Relaxed point defects in ZnBeTe2 (I-42d)

Each is one defect in a periodic cell, named by the atoms that it adds and removes. Nearby atoms may have rearranged, and its site needn't be the most stable one. Unless it was free, the lattice is the bulk crystal's, which may come from another functional.

One Te vacancy (Be12Te23Zn12, charge +2), relaxed in r2SCAN:
47
Lattice="2.9494 -8.8481 -5.844 2.9494 8.8481 -5.844 8.8481 -2.9494 5.844" pbc="T T T"
Zn 5.936 -2.974 -8.819
Be 9.151 -0.358 -8.407
Zn 5.551 3.263 -8.419
Te 4.404 -4.558 -7.33
Te 7.347 -1.359 -7.278
Te 4.421 1.269 -7.303
Be 6.21 -5.543 -6.19
Zn 8.877 -2.983 -5.82
Zn 2.974 -2.899 -5.85
Be 5.917 0.008 -5.81
Be 11.789 -0.011 -5.81
Zn 8.844 2.934 -5.799
Be 5.888 5.889 -5.817
Te 13.092 -4.459 -4.356
Te 4.572 -1.458 -4.379
Te 10.474 -1.48 -4.38
Te 7.239 1.465 -4.379
Te 4.587 4.396 -4.403
Te 7.21 -4.447 -4.348
Zn 8.896 -5.931 -2.952
Zn 2.931 0.034 -2.961
Be 11.763 -2.954 -2.936
Be 5.887 -2.916 -2.942
Zn 8.861 -0.004 -2.914
Be 5.93 2.945 -2.948
Te 10.306 -10.125 -1.48
Te 10.306 -4.278 -1.473
Te 1.513 -1.628 -1.483
Te 7.366 -1.624 -1.473
Te 4.444 1.615 -1.491
Te 10.336 1.632 -1.476
Te 7.381 4.269 -1.468
Te 7.396 -7.502 -1.441
Te 4.462 -4.251 -1.436
Zn 11.446 5.591 -0.342
Be 8.831 -2.95 -0.023
Zn 5.937 0.015 -0.003
Zn 11.782 -0.004 -0.014
Be 8.843 2.919 -0.021
Te 10.165 -7.332 1.42
Te 10.164 -1.479 1.432
Te 4.255 -1.434 1.435
Te 7.542 1.456 1.447
Te 7.516 -4.407 1.453
Be 8.83 -5.88 2.9
Zn 5.878 -2.952 2.899
Be 8.872 -0.022 2.878

One Te vacancy (Be12Te23Zn12, charge -2), relaxed in r2SCAN:
47
Lattice="2.9494 -8.8481 -5.844 2.9494 8.8481 -5.844 8.8481 -2.9494 5.844" pbc="T T T"
Zn 5.81 -2.826 -8.854
Be 8.85 -0.014 -8.496
Te 4.312 -4.467 -7.405
Te 4.459 1.333 -7.372
Te 7.3 -1.364 -7.208
Zn 3.836 -7.801 -6.242
Be 5.563 -6.058 -6.075
Zn 2.995 2.893 -5.901
Zn 8.706 -3.033 -5.752
Be 5.773 0.01 -5.837
Zn 8.754 3.044 -5.828
Be 11.816 0.075 -5.654
Te 13.133 -4.262 -4.457
Te 6.959 -4.631 -4.378
Te 4.509 -1.528 -4.398
Te 7.162 1.485 -4.36
Te 4.525 4.468 -4.377
Te 10.396 -1.515 -4.32
Zn 4.982 -7.435 -4.055
Zn 2.9 -0.049 -2.979
Zn 8.714 -5.936 -2.864
Be 5.757 -3.029 -2.866
Be 11.789 -2.983 -2.859
Zn 8.8 0.02 -2.882
Be 5.858 2.991 -2.929
Zn 8.858 5.948 -2.844
Te 4.288 -4.316 -1.463
Te 10.218 -4.28 -1.452
Te 7.284 -1.636 -1.459
Te 4.356 1.632 -1.522
Te 10.309 -10.061 -1.402
Te 10.292 1.655 -1.419
Te 7.322 4.303 -1.424
Te 7.369 -7.535 -1.268
Te 1.442 -1.493 -1.347
Be 2.973 -2.909 0.022
Be 8.769 -2.941 0.016
Zn 5.817 0.012 0.004
Zn 11.617 -5.95 0.063
Be 8.853 3.031 0.057
Te 10.108 -1.438 1.449
Te 7.426 1.541 1.426
Te 7.49 -4.403 1.531
Te 4.238 -1.413 1.569
Te 10.238 -7.434 1.668
Be 8.731 0.078 2.869
Be 8.867 -5.874 2.963

One Te vacancy (Be12Te23Zn12, charge +1, atomic moments summing to 0.3 μB), loosely relaxed in r2SCAN:
47
Lattice="2.9494 -8.8481 -5.844 2.9494 8.8481 -5.844 8.8481 -2.9494 5.844" pbc="T T T"
Zn 5.909 -2.968 -8.795
Be 9.041 -0.257 -8.498
Te 4.387 -4.552 -7.312
Te 7.339 -1.351 -7.275
Te 4.437 1.314 -7.321
Be 6.118 -5.612 -6.104
Zn 2.957 2.943 -5.859
Be 5.883 5.88 -5.852
Zn 8.87 -2.966 -5.821
Be 5.878 0.013 -5.826
Be 11.796 0.023 -5.81
Zn 8.816 2.976 -5.842
Te 7.206 -4.437 -4.352
Te 13.102 -4.43 -4.357
Te 4.563 -1.472 -4.379
Te 10.481 -1.474 -4.377
Te 7.228 1.474 -4.386
Te 4.582 4.412 -4.391
Zn 3.006 -6.02 -3.033
Zn 2.932 0.023 -2.955
Zn 8.875 -5.918 -2.929
Be 5.865 -2.943 -2.913
Be 11.783 -2.944 -2.906
Zn 8.854 0.004 -2.919
Be 5.915 2.948 -2.937
Te 10.307 -10.123 -1.466
Te 4.387 -4.304 -1.506
Te 10.301 -4.269 -1.463
Te 7.362 -1.626 -1.471
Te 4.423 1.622 -1.472
Te 10.334 1.631 -1.466
Te 7.377 4.276 -1.465
Te 7.371 -7.505 -1.447
Te 1.487 -1.588 -1.443
Zn 11.615 5.803 -0.12
Zn 11.763 -5.871 0.027
Be 8.824 -2.951 -0.009
Zn 5.928 0.014 -0.001
Be 8.853 2.941 -0.017
Te 10.163 -1.475 1.437
Te 4.234 -1.431 1.432
Te 10.189 -7.379 1.485
Te 7.511 -4.419 1.464
Te 7.535 1.473 1.454
Be 8.846 -5.882 2.929
Zn 5.878 -2.937 2.906
Be 8.861 -0.014 2.892

One Te vacancy (Be12Te23Zn12, charge -1, atomic moments summing to 0.5 μB), loosely relaxed in r2SCAN:
47
Lattice="2.9494 -8.8481 -5.844 2.9494 8.8481 -5.844 8.8481 -2.9494 5.844" pbc="T T T"
Zn 5.869 -2.905 -8.763
Be 8.836 -0.05 -8.592
Te 4.509 1.392 -7.385
Te 4.332 -4.493 -7.317
Te 7.315 -1.335 -7.219
Be 5.794 -5.839 -5.977
Zn 3.012 2.911 -5.908
Zn 8.768 -2.972 -5.753
Be 5.784 0.046 -5.835
Be 11.769 0.112 -5.724
Zn 4.847 -7.522 -4.364
Te 13.143 -4.31 -4.371
Te 4.521 -1.469 -4.368
Te 7.173 1.508 -4.362
Te 4.543 4.457 -4.364
Te 7.067 -4.496 -4.338
Te 10.427 -1.467 -4.335
Zn 8.778 -5.885 -2.868
Zn 2.907 0.019 -2.943
Zn 8.81 0.048 -2.899
Be 5.872 2.99 -2.91
Be 5.782 -2.955 -2.84
Be 11.801 -2.886 -2.826
Te 4.297 -4.304 -1.508
Te 4.364 1.655 -1.458
Te 10.279 -10.049 -1.428
Te 7.313 -7.491 -1.383
Te 10.267 -4.242 -1.445
Te 1.47 -1.569 -1.414
Te 7.319 -1.592 -1.444
Te 10.309 1.661 -1.432
Te 7.34 4.319 -1.423
Zn 11.806 -11.665 -0.056
Zn 5.791 -5.782 -0.002
Be 2.979 -2.949 0.005
Be 8.796 -2.916 0.018
Zn 5.857 0.039 0.03
Be 8.86 3.009 0.012
Zn 11.644 -5.9 0.104
Te 7.494 -4.393 1.498
Te 4.225 -1.414 1.516
Te 10.146 -1.423 1.451
Te 7.487 1.547 1.468
Te 10.212 -7.434 1.603
Be 8.848 -5.897 2.913
Be 8.814 0.051 2.901
Zn 5.893 -2.905 2.959

One Te vacancy (Be12Te23Zn12, charge -3, atomic moments summing to 0.5 μB), relaxed in r2SCAN:
47
Lattice="2.9494 -8.8481 -5.844 2.9494 8.8481 -5.844 8.8481 -2.9494 5.844" pbc="T T T"
Zn 5.81 -2.846 -8.813
Be 8.822 0.047 -8.564
Te 4.332 -4.507 -7.354
Te 4.477 1.351 -7.368
Te 7.331 -1.348 -7.228
Zn 3.469 -8.106 -5.903
Be 5.597 -6.046 -5.923
Be 5.798 0.007 -5.851
Zn 2.991 2.888 -5.893
Zn 8.741 -2.973 -5.715
Be 11.827 0.093 -5.713
Te 7.069 -4.507 -4.375
Te 13.128 -4.288 -4.448
Te 4.519 -1.495 -4.381
Te 7.163 1.495 -4.362
Te 4.527 4.46 -4.376
Te 10.441 -1.466 -4.327
Zn 4.988 -7.46 -4.183
Zn 8.721 -5.905 -2.875
Be 5.802 -2.996 -2.867
Be 11.808 -2.954 -2.865
Zn 2.896 -0.035 -2.932
Zn 8.814 0.039 -2.897
Be 5.841 2.98 -2.91
Zn 8.806 5.945 -2.911
Te 10.242 -10.075 -1.474
Te 4.316 -4.32 -1.5
Te 10.249 -4.266 -1.452
Te 4.337 1.647 -1.477
Te 1.43 -1.564 -1.409
Te 7.307 -1.603 -1.449
Te 10.301 1.655 -1.428
Te 7.317 4.314 -1.427
Te 7.368 -7.516 -1.296
Zn 5.814 -5.804 -0.003
Be 2.962 -2.934 -0.031
Be 8.786 -2.937 0.013
Zn 5.8 0.021 0.017
Be 8.84 3.028 0.044
Zn 11.652 -5.94 0.068
Te 7.439 1.536 1.436
Te 7.499 -4.409 1.513
Te 4.194 -1.424 1.519
Te 10.115 -1.442 1.46
Te 10.251 -7.446 1.627
Be 8.894 -5.905 2.924
Be 8.745 0.067 2.892

One Zn vacancy (Be12Te24Zn11, charge -2), relaxed in r2SCAN:
47
Lattice="2.9494 -8.8481 -5.844 2.9494 8.8481 -5.844 8.8481 -2.9494 5.844" pbc="T T T"
Zn 5.809 -2.906 -8.829
Te 4.431 -4.584 -7.305
Te 7.368 -1.322 -7.337
Te 4.431 1.312 -7.325
Zn 8.845 -2.944 -5.863
Be 5.901 -0.012 -5.862
Be 5.871 -5.943 -5.801
Zn 2.958 -2.972 -5.833
Zn 2.963 2.931 -5.844
Te 4.534 -7.453 -4.476
Te 13.16 -4.355 -4.47
Te 7.229 -4.426 -4.389
Te 4.578 -1.472 -4.378
Te 10.482 -1.482 -4.395
Te 7.229 1.476 -4.388
Te 4.572 4.428 -4.385
Be 5.874 -8.791 -2.979
Zn 3.027 -5.965 -2.998
Be 11.825 -3.02 -2.969
Zn 8.849 -5.904 -2.914
Be 5.904 -2.96 -2.927
Zn 2.882 -0.079 -2.862
Zn 8.872 -0.005 -2.92
Be 5.893 2.954 -2.922
Te 7.377 -7.529 -1.464
Te 4.431 -4.291 -1.475
Te 10.323 -4.276 -1.452
Te 7.379 -1.63 -1.457
Te 4.415 1.615 -1.475
Te 10.327 1.627 -1.452
Te 7.389 4.278 -1.472
Te 10.397 -10.207 -1.383
Te 1.414 -1.6 -1.384
Be 8.893 -8.871 -0.059
Be 2.923 -2.939 -0.066
Zn 5.93 -5.885 -0.003
Be 8.849 -2.963 0.017
Zn 5.876 -0.007 0.012
Be 8.864 2.979 0.053
Te 10.183 -7.39 1.463
Te 7.532 -4.425 1.49
Te 4.262 -1.49 1.455
Te 10.171 -1.477 1.471
Te 7.514 1.467 1.457
Be 8.924 -5.889 2.956
Zn 5.951 -2.854 2.978
Be 8.787 -0.027 2.96

One Be vacancy (Be11Te24Zn12, charge -2), relaxed in r2SCAN:
47
Lattice="2.9494 -8.8481 -5.844 2.9494 8.8481 -5.844 8.8481 -2.9494 5.844" pbc="T T T"
Zn 5.904 -0.003 -11.665
Zn 5.988 -2.915 -8.754
Be 8.848 -0.064 -8.776
Zn 5.82 2.899 -8.724
Te 4.434 -4.551 -7.309
Te 7.368 -1.277 -7.329
Te 4.407 1.275 -7.309
Be 5.895 -5.906 -5.855
Zn 8.804 -2.889 -5.933
Zn 2.995 2.914 -5.917
Zn 2.986 -2.918 -5.763
Be 11.769 0.007 -5.849
Zn 8.785 2.903 -5.753
Be 5.903 5.869 -5.85
Te 4.578 -7.372 -4.378
Te 7.22 -4.416 -4.401
Te 13.114 -4.414 -4.368
Te 4.616 -1.489 -4.38
Te 10.43 -1.457 -4.406
Te 7.168 1.454 -4.384
Te 4.585 4.399 -4.394
Zn 2.999 -0.07 -2.958
Zn 8.815 0.084 -2.955
Zn 8.828 -5.888 -2.917
Be 5.833 -2.968 -2.926
Be 11.778 -2.876 -2.932
Be 5.964 2.94 -2.934
Be 11.795 2.947 -2.919
Zn 8.857 5.888 -2.92
Te 10.326 -10.164 -1.459
Te 7.356 -7.517 -1.466
Te 4.413 -4.316 -1.45
Te 10.327 -4.277 -1.464
Te 1.474 -1.627 -1.45
Te 7.39 -1.637 -1.483
Te 4.427 1.626 -1.472
Te 10.325 1.64 -1.442
Te 7.385 4.285 -1.44
Be 8.859 -2.942 -0.007
Zn 5.921 -0.008 -0.039
Be 8.859 2.964 0.005
Te 4.306 -1.483 1.43
Te 10.155 -7.375 1.453
Te 7.537 -4.423 1.454
Te 10.189 -1.473 1.464
Te 7.524 1.473 1.46
Be 8.872 0.004 2.921

One Be vacancy (Be11Te24Zn12, charge -1, atomic moments summing to 0.7 μB), relaxed in r2SCAN:
47
Lattice="2.9494 -8.8481 -5.844 2.9494 8.8481 -5.844 8.8481 -2.9494 5.844" pbc="T T T"
Zn 5.903 0.003 -11.676
Zn 5.935 -2.934 -8.778
Be 8.852 -0.028 -8.783
Zn 5.86 2.922 -8.745
Te 7.362 -1.292 -7.37
Te 4.428 -4.554 -7.311
Te 4.426 1.281 -7.349
Be 5.902 -5.9 -5.866
Zn 8.796 -2.897 -5.873
Zn 2.993 2.895 -5.866
Zn 2.986 -2.923 -5.759
Be 11.775 0.005 -5.846
Be 5.902 5.877 -5.845
Zn 8.801 2.915 -5.75
Te 4.584 -7.363 -4.396
Te 7.214 -4.419 -4.394
Te 13.108 -4.415 -4.389
Te 4.624 -1.47 -4.413
Te 10.432 -1.445 -4.391
Te 7.173 1.459 -4.398
Te 4.593 4.399 -4.39
Zn 3.003 -0.077 -2.96
Zn 8.836 -5.896 -2.919
Be 5.83 -2.953 -2.924
Be 11.775 -2.919 -2.929
Zn 8.794 0.076 -2.933
Be 5.961 2.937 -2.919
Be 11.799 2.945 -2.905
Te 10.328 -10.16 -1.461
Te 7.357 -7.51 -1.461
Te 4.42 -4.304 -1.451
Te 10.322 -4.283 -1.463
Te 1.479 -1.627 -1.451
Te 7.378 -1.64 -1.476
Te 4.428 1.624 -1.48
Te 10.332 1.622 -1.443
Te 7.377 4.295 -1.443
Be 8.859 -2.945 -0.003
Zn 5.911 -0.001 -0.032
Be 8.848 2.954 0.013
Te 4.302 -1.485 1.44
Te 10.153 -7.374 1.455
Te 7.543 -4.422 1.459
Te 10.19 -1.484 1.467
Te 7.524 1.469 1.458
Zn 5.915 -2.955 2.929
Be 8.869 0.005 2.923

One interstitial Te atom (Be12Te25Zn12, charge -2), loosely relaxed in r2SCAN:
49
Lattice="2.9494 -8.8481 -5.844 2.9494 8.8481 -5.844 8.8481 -2.9494 5.844" pbc="T T T"
Zn 5.883 -0.043 -11.604
Zn 5.817 -3.107 -9.119
Be 8.827 -0.028 -8.712
Te 7.26 -1.417 -7.423
Te 4.501 -4.565 -7.313
Te 4.334 1.454 -7.311
Zn 8.807 -3.05 -6.02
Be 5.687 -0.127 -6.012
Zn 2.984 -2.962 -5.912
Be 5.914 -5.901 -5.804
Zn 3.259 2.861 -5.466
Zn 9.106 2.679 -5.313
Te 10.362 -1.515 -4.55
Te 6.941 1.291 -4.568
Te 7.228 -4.406 -4.365
Te 4.517 -1.531 -4.374
Te 4.597 -7.377 -4.343
Te 5.016 4.326 -4.158
Te 12.961 -4.042 -4.109
Zn 8.61 -0.194 -3.253
Zn 3.026 -5.824 -2.86
Be 5.888 -2.966 -2.884
Te 9.902 1.945 -2.855
Zn 8.925 5.865 -2.86
Zn 8.764 -5.856 -2.802
Be 11.587 -2.661 -2.845
Zn 2.953 -0.087 -2.789
Be 6.118 2.752 -2.809
Te 7.363 -1.537 -1.467
Te 10.372 -10.176 -1.408
Te 7.35 -7.541 -1.387
Te 4.568 -4.336 -1.367
Te 10.304 -4.182 -1.425
Te 1.5 -1.704 -1.37
Te 4.46 1.602 -1.383
Te 7.51 4.164 -1.368
Be 8.865 -8.856 0.001
Be 3.09 -3.027 0.048
Be 8.958 -2.703 -0.045
Zn 5.931 0.034 0.106
Te 10.871 2.09 0.151
Be 8.794 3.139 0.44
Te 7.703 -4.102 1.349
Te 10.276 -7.38 1.397
Te 4.329 -1.471 1.542
Te 10.272 -1.467 1.593
Te 7.462 1.509 1.652
Be 8.99 -5.763 2.681
Be 8.885 0.006 2.996

One interstitial Te atom (Be12Te25Zn12, charge -1, atomic moments summing to 0.5 μB), loosely relaxed in r2SCAN:
49
Lattice="2.9494 -8.8481 -5.844 2.9494 8.8481 -5.844 8.8481 -2.9494 5.844" pbc="T T T"
Zn 5.893 -0.047 -11.624
Zn 5.881 -3.03 -8.987
Be 8.848 -0.018 -8.712
Te 7.314 -1.375 -7.356
Te 4.499 -4.577 -7.33
Te 4.372 1.449 -7.286
Zn 8.823 -3.035 -5.963
Be 5.764 -0.062 -5.964
Zn 3.023 -2.937 -5.93
Be 5.911 -5.9 -5.805
Be 5.984 5.844 -5.79
Zn 8.901 2.913 -5.614
Zn 3.213 2.779 -5.425
Te 10.439 -1.541 -4.511
Te 7.034 1.386 -4.517
Te 4.599 -7.391 -4.351
Te 7.228 -4.411 -4.357
Te 4.553 -1.495 -4.378
Te 4.923 4.351 -4.16
Te 13.031 -4.126 -4.107
Zn 8.683 -0.193 -3.25
Zn 3.013 -5.852 -2.898
Be 5.912 -2.937 -2.904
Zn 8.9 5.856 -2.858
Zn 8.766 -5.863 -2.799
Be 11.667 -2.721 -2.812
Zn 2.966 -0.088 -2.789
Be 6.081 2.808 -2.775
Te 9.957 1.927 -2.702
Te 7.379 -1.53 -1.483
Te 10.357 -10.192 -1.412
Te 7.342 -7.527 -1.365
Te 4.502 -4.282 -1.418
Te 10.313 -4.198 -1.43
Te 1.484 -1.707 -1.399
Te 4.45 1.603 -1.382
Te 7.497 4.177 -1.337
Be 8.914 -2.763 -0.065
Be 8.875 -8.855 0.005
Te 10.816 1.999 0.037
Zn 5.92 0.021 0.085
Be 8.774 3.096 0.468
Te 7.631 -4.186 1.327
Te 10.305 -7.374 1.365
Te 4.318 -1.481 1.531
Te 10.208 -1.533 1.602
Te 7.438 1.479 1.66
Be 9.006 -5.784 2.63
Be 8.867 -0.013 2.994

One interstitial Zn atom (Be12Te24Zn13, charge +2), relaxed in r2SCAN:
49
Lattice="2.9494 -8.8481 -5.844 2.9494 8.8481 -5.844 8.8481 -2.9494 5.844" pbc="T T T"
Zn 5.918 -0.007 -11.659
Zn 5.894 -2.952 -8.785
Zn 5.874 2.957 -8.767
Te 4.428 -4.555 -7.299
Te 7.353 -1.31 -7.338
Te 4.425 1.32 -7.308
Be 5.834 -5.904 -5.851
Zn 8.853 -2.832 -5.865
Be 5.898 0.006 -5.863
Be 11.792 0.015 -5.827
Zn 2.972 2.94 -5.847
Zn 8.836 2.958 -5.838
Be 5.893 5.88 -5.849
Zn 8.857 -5.89 -5.705
Te 4.571 -7.363 -4.371
Te 7.19 -4.384 -4.363
Te 13.123 -4.422 -4.383
Te 4.59 -1.488 -4.4
Te 10.488 -1.473 -4.373
Te 7.23 1.458 -4.402
Te 4.568 4.428 -4.39
Zn 2.827 -0.162 -3.031
Be 5.907 2.946 -3.011
Be 5.892 -8.828 -2.924
Be 11.81 -2.951 -2.926
Zn 8.858 0.008 -2.938
Be 11.792 2.934 -2.911
Zn 8.847 -5.899 -2.788
Be 5.81 -2.852 -2.801
Te 4.409 -4.278 -1.453
Te 7.41 -1.629 -1.461
Te 4.385 1.595 -1.531
Te 10.334 1.602 -1.466
Te 7.421 4.313 -1.53
Te 10.333 -10.164 -1.413
Te 7.359 -7.535 -1.445
Te 10.339 -4.252 -1.45
Te 1.453 -1.651 -1.434
Zn 11.776 -5.912 0.011
Be 8.847 -2.964 0.012
Zn 5.899 -0.085 -0.021
Be 8.926 2.946 -0.023
Te 10.162 -7.364 1.466
Te 7.533 -4.441 1.46
Te 4.245 -1.46 1.453
Te 10.176 -1.474 1.462
Te 7.569 1.437 1.482
Zn 6.034 -2.789 2.784
Be 8.937 -0.105 3.044

Te in place of one Be atom (Be11Te25Zn12, charge +2), loosely relaxed in r2SCAN:
48
Lattice="2.9494 -8.8481 -5.844 2.9494 8.8481 -5.844 8.8481 -2.9494 5.844" pbc="T T T"
Zn 5.813 -3.059 -8.884
Te 7.596 -1.561 -7.602
Te 4.194 1.583 -7.588
Te 4.426 -4.589 -7.303
Be 5.903 -5.894 -5.847
Zn 8.86 -3.027 -5.806
Zn 14.71 -2.934 -5.837
Te 5.862 -0.033 -5.847
Te 4.587 -7.379 -4.414
Te 7.211 -4.43 -4.375
Te 13.098 -4.42 -4.393
Te 10.415 -1.465 -4.44
Te 4.606 4.382 -4.418
Te 4.311 -1.73 -4.081
Te 7.453 1.679 -4.131
Be 5.994 -8.799 -3.03
Zn 3.036 -5.803 -3.047
Be 11.7 -2.987 -3.022
Zn 8.869 -5.891 -2.929
Be 5.95 -3.04 -2.828
Zn 8.944 -0.078 -2.801
Zn 2.841 0.078 -2.777
Be 5.858 3.015 -2.839
Te 10.321 -10.159 -1.461
Te 7.387 -7.528 -1.486
Te 10.324 -4.252 -1.468
Te 4.419 -4.319 -1.411
Te 1.435 -1.636 -1.402
Te 7.389 -1.647 -1.439
Te 4.435 1.638 -1.436
Te 10.327 1.656 -1.427
Te 7.406 4.28 -1.443
Zn 11.727 -5.956 -0.08
Be 8.83 -8.863 -0.035
Zn 6.025 -5.855 -0.034
Be 8.869 -2.952 0.011
Be 2.952 -2.943 0.002
Zn 5.941 0.015 -0.008
Be 8.829 2.935 0.016
Zn 11.726 0.045 0.07
Te 10.123 -7.37 1.427
Te 4.324 -1.483 1.417
Te 7.566 -4.4 1.487
Te 10.169 -1.48 1.478
Te 7.527 1.472 1.472
Be 8.854 -5.895 2.932
Zn 5.92 -2.933 2.931
Be 8.84 0.001 2.921

Te in place of one Be atom (Be11Te25Zn12, charge +1, atomic moments summing to 0.6 μB), loosely relaxed in r2SCAN:
48
Lattice="2.9494 -8.8481 -5.844 2.9494 8.8481 -5.844 8.8481 -2.9494 5.844" pbc="T T T"
Zn 5.895 -3.028 -8.882
Te 7.706 -1.555 -7.64
Te 4.175 1.646 -7.594
Te 4.457 -4.536 -7.283
Te 5.515 -0.426 -6.175
Be 5.919 -5.87 -5.832
Zn 8.877 -3.039 -5.823
Zn 14.703 -2.926 -5.809
Zn 8.893 2.907 -5.773
Te 10.399 -1.457 -4.46
Te 4.599 -7.365 -4.407
Te 7.224 -4.408 -4.356
Te 13.102 -4.402 -4.355
Te 4.622 4.364 -4.43
Te 7.295 1.518 -4.259
Te 4.282 -1.725 -3.948
Be 6.054 -8.778 -3.051
Zn 3.043 -5.784 -3.034
Be 11.698 -2.915 -3.019
Zn 8.885 -5.868 -2.905
Zn 8.875 -0.018 -2.88
Be 5.919 2.967 -2.892
Be 11.796 2.954 -2.904
Be 5.961 -3.036 -2.78
Zn 2.829 0.104 -2.721
Te 10.334 -10.15 -1.46
Te 7.397 -7.497 -1.471
Te 7.42 4.27 -1.46
Te 4.454 -4.343 -1.38
Te 10.358 -4.229 -1.442
Te 1.417 -1.637 -1.373
Te 7.424 -1.638 -1.426
Te 4.453 1.671 -1.422
Te 10.302 1.658 -1.444
Be 8.827 -8.862 -0.037
Zn 11.756 -5.927 0.003
Be 2.968 -2.954 0
Be 8.877 -2.95 0.032
Zn 5.972 0.036 -0.027
Be 8.85 2.961 0.017
Zn 11.715 0.069 0.066
Te 10.113 -7.373 1.428
Te 4.366 -1.468 1.384
Te 7.558 -4.417 1.483
Te 10.175 -1.462 1.502
Te 7.545 1.497 1.483
Zn 5.933 -2.932 2.922
Be 8.863 0.035 2.944

Zn in place of one Te atom (Be12Te23Zn13, charge -2), relaxed in r2SCAN:
48
Lattice="2.9494 -8.8481 -5.844 2.9494 8.8481 -5.844 8.8481 -2.9494 5.844" pbc="T T T"
Zn 6.487 1.018 -8.972
Zn 5.828 -2.919 -8.805
Be 8.686 0.212 -8.565
Te 4.413 -4.54 -7.317
Te 4.443 1.25 -7.328
Te 7.354 -1.409 -7.21
Be 6.008 -5.855 -5.982
Zn 2.989 3.008 -5.894
Be 5.838 -0.063 -5.797
Zn 8.893 -2.978 -5.737
Zn 2.997 -8.466 -5.55
Zn 5.141 -7.395 -4.739
Te 7.241 1.492 -4.452
Te 7.214 -4.416 -4.371
Te 13.026 -4.43 -4.427
Te 10.508 -1.444 -4.35
Te 4.584 4.487 -4.428
Te 4.521 -1.489 -4.332
Be 5.949 2.99 -3.028
Zn 8.787 -5.912 -2.898
Be 5.838 -2.974 -2.871
Be 11.752 -3.016 -2.888
Zn 2.906 0.027 -2.891
Zn 8.822 0.015 -2.937
Te 4.496 1.705 -1.593
Te 10.279 -10.078 -1.476
Te 4.318 -4.284 -1.532
Te 7.335 -1.596 -1.455
Te 10.309 1.661 -1.494
Te 7.372 4.326 -1.505
Te 10.268 -4.293 -1.428
Te 1.378 -1.49 -1.399
Te 7.364 -7.476 -1.348
Zn 5.854 -5.741 -0.052
Be 2.944 -2.869 -0.089
Be 8.816 -2.916 -0.002
Zn 5.822 0.046 -0.02
Be 8.798 2.95 -0.027
Be 8.897 -8.726 0.068
Zn 11.725 -5.951 0.077
Te 10.182 -1.423 1.419
Te 7.468 1.491 1.438
Te 7.477 -4.324 1.487
Te 4.096 -1.285 1.464
Te 10.225 -7.4 1.602
Be 8.877 -5.832 2.893
Zn 5.825 -2.78 2.888
Be 8.829 0.045 2.907

Zn in place of one Te atom (Be12Te23Zn13, charge -4), relaxed in r2SCAN:
48
Lattice="2.9494 -8.8481 -5.844 2.9494 8.8481 -5.844 8.8481 -2.9494 5.844" pbc="T T T"
Zn 5.804 -2.9 -8.821
Be 8.828 -0.001 -8.763
Te 4.383 -4.544 -7.339
Te 7.347 -1.344 -7.316
Te 4.42 1.334 -7.343
Be 5.795 -5.92 -5.871
Be 5.846 -0.009 -5.891
Zn 8.797 -2.93 -5.781
Zn 3.325 -8.325 -5.327
Zn 5.26 -7.395 -4.387
Te 7.177 -4.422 -4.397
Te 13.061 -4.376 -4.444
Te 4.539 -1.464 -4.378
Te 10.495 -1.453 -4.374
Te 7.23 1.484 -4.438
Te 4.542 4.423 -4.408
Zn 3.354 -6.361 -3.496
Be 5.904 2.943 -2.978
Zn 8.732 -5.934 -2.913
Be 5.846 -2.975 -2.899
Be 11.784 -2.984 -2.899
Zn 2.884 -0.032 -2.85
Zn 8.832 0.004 -2.938
Te 4.359 -4.294 -1.502
Te 10.262 -4.286 -1.459
Te 7.327 -1.6 -1.453
Te 10.29 1.635 -1.456
Te 4.418 1.675 -1.525
Te 7.349 4.296 -1.476
Te 10.32 -10.168 -1.434
Te 7.377 -7.586 -1.404
Te 1.41 -1.611 -1.41
Zn 5.897 -5.855 -0.094
Be 2.956 -2.946 -0.059
Be 8.91 -8.789 0.022
Zn 11.736 -5.936 0.039
Be 8.808 -2.945 0.003
Zn 11.79 -0.061 -0.031
Zn 5.76 0.007 0.027
Be 8.788 2.97 0.025
Te 7.448 1.472 1.444
Te 10.19 -7.396 1.533
Te 7.533 -4.44 1.457
Te 4.25 -1.536 1.504
Te 10.116 -1.468 1.477
Be 8.905 -5.905 2.911
Zn 5.937 -2.91 2.918
Be 8.756 0.011 2.938

Zn in place of one Te atom (Be12Te23Zn13, charge -3, atomic moments summing to 0.5 μB), relaxed in r2SCAN:
48
Lattice="2.9494 -8.8481 -5.844 2.9494 8.8481 -5.844 8.8481 -2.9494 5.844" pbc="T T T"
Zn 6.122 2.214 -9.153
Zn 5.824 -2.875 -8.825
Be 8.824 0.081 -8.69
Te 4.413 -4.554 -7.366
Te 7.355 -1.328 -7.295
Te 4.374 1.279 -7.268
Be 5.843 -5.984 -5.959
Zn 8.801 -2.939 -5.792
Be 5.857 -0.035 -5.839
Zn 3.18 -8.104 -5.467
Te 13.103 -4.337 -4.455
Zn 5.182 -7.362 -4.39
Te 7.178 -4.468 -4.423
Te 4.547 -1.509 -4.37
Te 10.495 -1.473 -4.367
Te 7.24 1.474 -4.417
Te 4.563 4.449 -4.405
Be 5.919 2.956 -2.982
Zn 8.754 -5.938 -2.92
Be 5.849 -3.026 -2.912
Be 11.774 -3.014 -2.895
Zn 2.897 -0.054 -2.881
Zn 8.853 -0.003 -2.924
Te 4.446 1.648 -1.564
Te 10.274 -10.112 -1.492
Te 4.344 -4.345 -1.527
Te 10.271 -4.32 -1.452
Te 7.342 -1.639 -1.472
Te 10.308 1.645 -1.453
Te 7.357 4.307 -1.482
Te 7.384 -7.544 -1.37
Te 1.401 -1.548 -1.373
Zn 5.888 -5.834 -0.052
Be 2.957 -2.934 -0.079
Zn 11.754 -5.975 0.033
Be 8.821 -2.959 -0.002
Zn 5.817 0.001 -0.02
Zn 11.787 -0.011 0.003
Be 8.824 3 0.012
Be 8.9 -8.778 0.051
Te 7.47 1.492 1.416
Te 7.535 -4.428 1.478
Te 4.23 -1.465 1.47
Te 10.131 -1.47 1.467
Te 10.237 -7.428 1.571
Be 8.926 -5.89 2.94
Zn 5.895 -2.9 2.886
Be 8.78 0.036 2.901
